Relaxed surfaces of RhLi3Al4 (Im-3m)

Miller indices refer to the conventional cell with roughly a = 6.1 Å. A slab's termination, or an adsorbate's site, needn't be the most stable one. Unless it was free, the lattice is the bulk crystal's, which may come from another functional.

A (110) slab (12 Al, 9 Li and 3 Rh atoms), relaxed in r2SCAN with the first 8 atoms held:
24
Lattice="5.2364 0 0 -1.7455 4.9369 0 0 0 25.0288" pbc="T T F"
Al 0.873 1.234 11.446
Li 3.491 1.234 11.446
Li 0 3.703 11.446
Al 2.618 3.703 11.446
Rh 0 0 13.583
Al 2.618 0 13.583
Al -0.873 2.468 13.583
Li 1.745 2.468 13.583
Li 3.546 1.196 6.384
Li -0.055 3.741 6.384
Al 0.912 1.29 7.253
Al 2.579 3.647 7.253
Al 2.618 0 9.035
Al -0.873 2.468 9.035
Li 0 0 9.339
Rh 1.745 2.468 9.447
Li 3.404 1.295 15.662
Li 0.086 3.642 15.662
Al 0.787 1.112 15.836
Al 2.704 3.825 15.836
Rh 1.745 2.468 17.619
Al 2.618 0 17.805
Al -0.873 2.468 17.805
Li 0 0 18.65

A (110) slab (12 Al, 9 Li and 3 Rh atoms), relaxed in r2SCAN:
24
Lattice="5.2364 0 0 -1.7455 4.9369 0 0 0 27.1665" pbc="T T F"
Li 2.98 1.438 7.027
Al 0.695 3.056 7.407
Li -1.64 4.706 8.308
Al 4.383 2.231 9.382
Al 0.956 4.789 9.382
Rh 1.834 2.249 9.537
Al 0.851 0.9 11.345
Al 2.778 3.625 11.345
Li 0.17 3.426 11.448
Li 3.483 1.083 11.534
Al -0.761 2.318 13.583
Li 1.83 2.253 13.583
Al 0.904 4.673 13.583
Rh 3.507 4.769 13.583
Li 3.483 1.083 15.632
Li 0.17 3.426 15.719
Al 0.851 0.9 15.822
Al 2.778 3.625 15.822
Rh 1.834 2.249 17.63
Al 4.383 2.231 17.785
Al 0.956 4.789 17.784
Li -1.64 4.706 18.859
Al 0.695 3.056 19.759
Li 2.98 1.438 20.14

A (100) slab (32 Al, 24 Li and 8 Rh atoms), relaxed in r2SCAN:
64
Lattice="6.0465 0 0 0 12.093 0 0 0 26.433" pbc="T T F"
Li 4.598 1.021 6.519
Li 4.584 5.01 6.494
Al 1.222 4.565 7.241
Al 1.23 1.476 7.263
Li 2.842 9.084 8.092
Li 5.805 9.095 8.128
Li 3.072 3.032 8.35
Al 3.083 6.012 8.445
Al 3.09 0.044 8.47
Li 5.701 3.026 8.55
Rh 5.685 0.165 8.925
Rh 5.687 5.892 8.879
Al 1.324 7.646 9.866
Al 1.329 10.503 9.892
Al 1.395 4.472 10.04
Al 1.398 1.599 10.054
Al 4.317 7.693 10.073
Al 4.315 10.444 10.093
Al 4.282 1.604 10.335
Al 4.28 4.477 10.32
Li 5.892 6.099 11.599
Li 2.732 6.15 11.615
Li 5.931 9.052 11.637
Li 2.737 12.013 11.646
Li 5.94 3.054 11.727
Rh 2.77 9.071 11.718
Li 5.89 12.056 11.655
Rh 2.706 3.035 11.831
Al 4.33 7.551 13.144
Al 4.319 1.518 13.171
Al 4.316 4.627 13.153
Al 4.321 10.523 13.163
Al 1.287 1.546 13.324
Al 1.289 4.601 13.291
Al 1.296 7.58 13.27
Al 1.304 10.495 13.28
Rh 5.774 12.07 14.608
Rh 5.8 6.063 14.722
Li 2.877 12.071 14.72
Li 2.88 3.09 14.796
Li 5.737 3.148 14.847
Li 2.865 6.097 14.774
Li 2.861 9.016 14.827
Li 5.769 8.971 14.8
Al 1.253 10.637 16.116
Al 1.279 1.543 16.206
Al 4.443 1.316 16.322
Al 1.314 4.614 16.434
Al 1.285 7.425 16.358
Al 4.421 10.608 16.381
Al 4.318 4.79 16.481
Al 4.356 7.533 16.557
Rh 2.991 2.89 17.489
Rh 2.652 9.232 17.567
Li 2.686 12.06 17.848
Al 5.732 3.056 17.933
Al 0.082 9.104 18.012
Li 0.076 12.047 18.06
Li 5.867 6.066 18.344
Li 2.793 6.168 18.329
Al 4.257 1.357 19.238
Al 4.26 10.557 19.178
Li 1.524 2.094 19.66
Li 1.557 10.184 19.947

A (211) slab (20 Al, 15 Li and 5 Rh atoms), relaxed in r2SCAN with the first 12 atoms held:
40
Lattice="5.2364 0 0 0 8.551 0 0 0 26.6823" pbc="T T F"
Al 0.873 2.138 12.107
Li 3.491 2.138 12.107
Al 0.873 6.413 12.107
Li 3.491 6.413 12.107
Rh 1.745 0 13.341
Al 4.364 0 13.341
Li 1.745 4.276 13.341
Al 4.364 4.276 13.341
Li 0 2.138 14.575
Al 2.618 2.138 14.575
Li 0 6.413 14.575
Al 2.618 6.413 14.575
Li 5.032 2.137 6.685
Al 2.432 2.077 7.408
Li 3.379 4.74 7.494
Al 0.751 0.138 8.377
Al 0.784 4.165 8.447
Rh 3.424 0.127 8.702
Li 1.803 6.465 9.347
Al 4.314 2.33 9.446
Al 4.426 6.4 9.528
Li 1.687 2.136 9.796
Al 2.659 4.34 10.655
Li 5.124 0.046 10.85
Al 2.487 8.509 10.919
Rh 0.011 4.277 10.988
Rh 3.48 4.277 15.694
Li 3.603 0.046 15.832
Al 1.004 8.509 15.763
Al 0.832 4.34 16.027
Li 1.804 2.136 16.886
Al 4.414 2.33 17.236
Al 4.301 6.4 17.155
Li 1.688 6.465 17.336
Rh 0.067 0.127 17.981
Al 2.706 4.165 18.235
Al 2.74 0.138 18.306
Li 0.112 4.74 19.188
Al 1.059 2.077 19.274
Li 3.695 2.137 19.997

A (321) slab (28 Al, 21 Li and 7 Rh atoms), relaxed in r2SCAN with the first 24 atoms held:
56
Lattice="5.2364 0 0 -1.7455 13.0619 0 0 0 24.8439" pbc="T T F"
Al 0.873 3.265 10.402
Li 3.491 3.265 10.402
Li 0 9.796 10.402
Al 2.618 9.796 10.402
Li 1.745 0.933 11.21
Al 4.364 0.933 11.21
Al 0.873 7.464 11.21
Rh 3.491 7.464 11.21
Li 1.745 5.131 12.018
Al 4.364 5.131 12.018
Al 0.873 11.662 12.018
Li 3.491 11.662 12.018
Rh 0 2.799 12.826
Al 2.618 2.799 12.826
Al -0.873 9.33 12.826
Li 1.745 9.33 12.826
Al 0.873 0.466 13.634
Li 3.491 0.466 13.634
Li 0 6.997 13.634
Al 2.618 6.997 13.634
Al 0.873 4.665 14.442
Li 3.491 4.665 14.442
Rh 0 11.196 14.442
Al 2.618 11.196 14.442
Li -0.112 12.678 6.515
Li 3.336 6.088 6.72
Li 3.518 9.903 7.171
Al 0.732 5.81 7.337
Al 2.483 12.427 7.348
Al 4.328 3.798 7.98
Al 0.896 10.401 8.081
Rh 1.772 3.722 8.25
Li 0.132 1.444 8.502
Al 2.741 1.357 8.597
Li 1.832 7.957 8.581
Al -0.772 7.838 8.742
Al -0.875 12.087 9.342
Al 2.691 5.651 9.511
Li 0.048 5.597 9.726
Rh 1.748 12.174 9.819
Li 3.554 8.853 15.115
Li 1.862 2.303 15.173
Al 4.519 2.407 15.214
Al 0.938 8.954 15.452
Rh 1.737 6.521 15.944
Al -0.874 6.569 16.082
Al 0.788 13.01 16.163
Li 3.412 12.994 16.28
Al 2.557 4.225 16.822
Al -0.806 10.546 16.817
Rh 3.526 1.974 17.282
Li -0.047 4.456 17.517
Al 2.747 8.385 17.456
Al 0.932 1.973 17.588
Li 1.819 10.988 17.889
Li 0.181 8.162 18.101
